Relaxed surfaces of LiSn7Pt4 (P-43m)

Miller indices refer to the conventional cell with roughly a = 6.4 Å. A slab's termination, or an adsorbate's site, needn't be the most stable one. Unless it was free, the lattice is the bulk crystal's, which may come from another functional.

A (111) slab (3 Li, 12 Pt and 21 Sn atoms), relaxed in r2SCAN with the first 12 atoms held:
36
Lattice="9.0528 0 0 4.5264 7.84 0 0 0 23.5195" pbc="T T F"
Sn 2.263 1.307 10.836
Sn 6.79 1.307 10.836
Sn 4.526 5.227 10.836
Sn 9.053 5.227 10.836
Pt 4.526 2.613 11.77
Pt 9.053 2.623 11.756
Pt 6.798 6.529 11.756
Pt 11.308 6.529 11.756
Li 0 0 12.684
Sn 4.526 0 12.684
Sn 2.263 3.92 12.684
Sn 6.79 3.92 12.684
Sn 0 0 6.995
Sn 4.526 0.091 7.273
Sn 2.342 3.874 7.273
Sn 6.711 3.874 7.273
Pt 2.212 1.277 8.115
Pt 6.841 1.277 8.115
Pt 9.053 5.227 8.087
Pt 4.526 5.286 8.115
Sn 9.053 2.609 8.955
Sn 6.786 6.535 8.955
Sn 11.319 6.535 8.955
Li 4.526 2.613 9.062
Sn 4.526 2.613 14.587
Sn 9.053 2.584 14.585
Sn 6.764 6.548 14.585
Sn 11.341 6.548 14.585
Pt 0 0 15.426
Pt 4.526 0.049 15.353
Pt 2.305 3.896 15.353
Pt 6.748 3.896 15.353
Li 9.053 5.227 16.072
Sn 2.253 1.301 16.406
Sn 6.8 1.301 16.406
Sn 4.526 5.239 16.406

A (110) slab (3 Li, 12 Pt and 21 Sn atoms), relaxed in r2SCAN with the first 12 atoms held:
36
Lattice="6.4013 0 0 0 9.0528 0 0 0 25.6044" pbc="T T F"
Pt 1.606 0 11.683
Sn 0 2.263 11.675
Sn 3.201 2.263 11.675
Pt 1.606 4.526 11.666
Sn 0 6.79 11.675
Sn 3.201 6.79 11.675
Sn 0 0 13.938
Sn 3.201 0 13.938
Pt 4.795 2.255 13.938
Li 0 4.526 13.938
Sn 3.201 4.526 13.938
Pt 4.795 6.798 13.938
Sn 3.208 2.272 6.949
Sn 3.208 6.781 6.949
Sn 6.37 2.161 7.216
Sn 6.37 6.892 7.216
Pt 1.618 0 7.303
Pt 1.525 4.526 7.284
Sn 3.182 4.526 9.33
Sn 3.249 0 9.372
Sn 6.351 4.526 9.42
Li 6.396 0 9.462
Pt 4.749 2.3 9.451
Pt 4.749 6.753 9.451
Pt 1.613 0 16.211
Sn 0.009 2.314 16.201
Sn 3.126 2.282 16.163
Pt 1.614 4.526 16.186
Sn 0.009 6.739 16.201
Sn 3.126 6.771 16.163
Pt 4.707 2.376 18.242
Pt 4.707 6.677 18.242
Li 6.36 0 18.323
Sn 3.372 0 18.424
Sn 6.384 4.526 18.618
Sn 3.066 4.526 18.68

A (221) slab (5 Li, 20 Pt and 35 Sn atoms), relaxed in r2SCAN with the first 20 atoms held:
60
Lattice="9.0528 0 0 4.5264 13.5792 0 0 0 24.9489" pbc="T T F"
Pt 4.526 5.284 10.884
Pt 9.053 5.289 10.868
Sn 0 0 11.408
Sn 4.526 0 11.408
Sn 2.263 6.79 11.408
Sn 6.79 6.79 11.408
Pt 2.272 1.503 11.939
Pt 6.781 1.503 11.939
Sn 4.526 3.018 12.474
Li 9.053 3.018 12.474
Sn 6.79 9.807 12.474
Sn 11.316 9.807 12.474
Pt 4.526 11.319 13.018
Pt 9.053 11.324 13.002
Sn 4.526 6.035 13.541
Sn 9.053 6.035 13.541
Sn 6.79 12.825 13.541
Sn 11.316 12.825 13.541
Pt 6.781 7.538 14.073
Pt 11.324 7.538 14.073
Sn 9.053 1.378 7.063
Sn 4.526 1.582 7.263
Pt 2.16 2.832 7.907
Pt 6.893 2.832 7.907
Sn 9.053 4.519 8.078
Li 4.526 4.428 8.324
Sn 6.707 11.222 8.293
Sn 11.398 11.222 8.293
Pt 4.526 12.798 8.807
Pt 9.053 12.771 8.752
Sn 9.053 7.49 9.011
Sn 2.278 0.609 9.302
Sn 6.775 0.609 9.302
Sn 4.526 7.648 9.317
Pt 6.855 8.991 9.85
Pt 11.25 8.991 9.85
Sn 9.053 10.543 10.32
Sn 2.207 3.79 10.377
Sn 6.846 3.79 10.377
Li 4.526 10.51 10.418
Sn 2.224 2.323 14.641
Sn 6.829 2.323 14.641
Sn 4.526 9.004 14.571
Li 9.053 9.048 14.579
Pt 4.526 3.853 15.049
Pt 9.053 3.859 15.164
Sn 4.526 12.043 15.733
Sn 9.053 12.082 15.711
Sn 2.265 5.287 15.877
Sn 6.787 5.287 15.877
Pt 6.726 13.538 16.101
Pt 11.379 13.538 16.101
Li 4.526 1.46 16.437
Sn 6.878 8.282 16.722
Sn 11.228 8.282 16.722
Sn 9.053 1.552 16.772
Pt 4.526 9.744 17.094
Pt 9.053 9.81 17.106
Sn 6.794 11.296 17.802
Sn 11.311 11.296 17.802

A (211) slab (4 Li, 16 Pt and 28 Sn atoms), relaxed in r2SCAN with the first 18 atoms held:
48
Lattice="9.0528 0 0 0 11.0874 0 0 0 24.7333" pbc="T T F"
Li 0 3.696 11.06
Sn 4.526 3.696 11.06
Pt 0 6.478 11.06
Pt 4.526 6.464 11.07
Sn 0 9.239 11.06
Sn 4.526 9.239 11.06
Sn 2.263 1.848 12.367
Sn 6.79 1.848 12.367
Sn 2.263 7.392 12.367
Sn 6.79 7.392 12.367
Pt 2.255 10.16 12.362
Pt 6.798 10.16 12.362
Sn 0 0 13.673
Li 4.526 0 13.673
Pt 0 2.768 13.683
Pt 4.526 2.782 13.673
Sn 0 5.544 13.673
Sn 4.526 5.544 13.673
Sn 2.239 9.379 7.316
Sn 6.814 9.379 7.316
Sn 4.526 1.924 8.293
Sn 0 7.389 8.343
Sn 0 2.001 8.574
Li 4.526 7.468 8.585
Pt 4.526 10.209 8.556
Pt 0 10.349 8.572
Sn 2.208 5.525 9.715
Sn 6.845 5.525 9.715
Sn 2.293 0.094 9.772
Sn 6.76 0.094 9.772
Pt 2.316 2.797 9.783
Pt 6.737 2.797 9.783
Pt 2.322 6.484 14.892
Pt 6.731 6.484 14.892
Sn 2.292 9.208 14.991
Sn 6.761 9.208 14.991
Sn 2.253 3.775 15.087
Sn 6.8 3.775 15.087
Sn 4.526 1.538 16.065
Li 0 7.404 16.107
Pt 0 10.146 16.189
Sn 0 1.769 16.299
Pt 4.526 9.967 16.314
Sn 4.526 7.242 16.39
Pt 2.347 2.28 17.265
Pt 6.706 2.28 17.265
Sn 2.252 10.735 17.676
Sn 6.801 10.735 17.676
